Relaxed crystal structures

Eu2Ni2Hg (Cmmm), relaxed in r2SCAN:
{"group": "Cmmm", "cell": {"a": 3.969, "b": 13.507, "c": 4.085}, "sites": [["Eu", "4i", 0, 0.1345, 0], ["Ni", "4j", 0, 0.2967, 0.5], ["Hg", "2c", 0.5, 0, 0.5]]}

Pr2Ni2Hg (Cmmm), relaxed in r2SCAN:
{"group": "Cmmm", "cell": {"a": 3.988, "b": 14.32, "c": 3.868}, "sites": [["Pr", "4i", 0, 0.1341, 0], ["Ni", "4j", 0, 0.2958, 0.5], ["Hg", "2c", 0.5, 0, 0.5]]}

Pr2Ni2Au (Cmmm), relaxed in r2SCAN:
{"group": "Cmmm", "cell": {"a": 3.925, "b": 13.827, "c": 3.865}, "sites": [["Pr", "4i", 0, 0.1302, 0], ["Ni", "4j", 0, 0.2999, 0.5], ["Au", "2c", 0.5, 0, 0.5]]}

Sc2Ni2Hg (Cmmm), relaxed in r2SCAN:
{"group": "Cmmm", "cell": {"a": 3.743, "b": 13.659, "c": 3.328}, "sites": [["Sc", "4i", 0, 0.1381, 0], ["Ni", "4j", 0, 0.3037, 0.5], ["Hg", "2c", 0.5, 0, 0.5]]}

Ba2Ni2Hg (Cmmm), relaxed in r2SCAN:
{"group": "Cmmm", "cell": {"a": 4.161, "b": 14.881, "c": 4.432}, "sites": [["Ba", "4i", 0, 0.1329, 0], ["Ni", "4j", 0, 0.2825, 0.5], ["Hg", "2c", 0.5, 0, 0.5]]}

Lu2Ni2Hg (Cmmm), relaxed in r2SCAN:
{"group": "Cmmm", "cell": {"a": 3.821, "b": 13.725, "c": 3.563}, "sites": [["Lu", "4i", 0, 0.1368, 0], ["Ni", "4j", 0, 0.301, 0.5], ["Hg", "2c", 0.5, 0, 0.5]]}
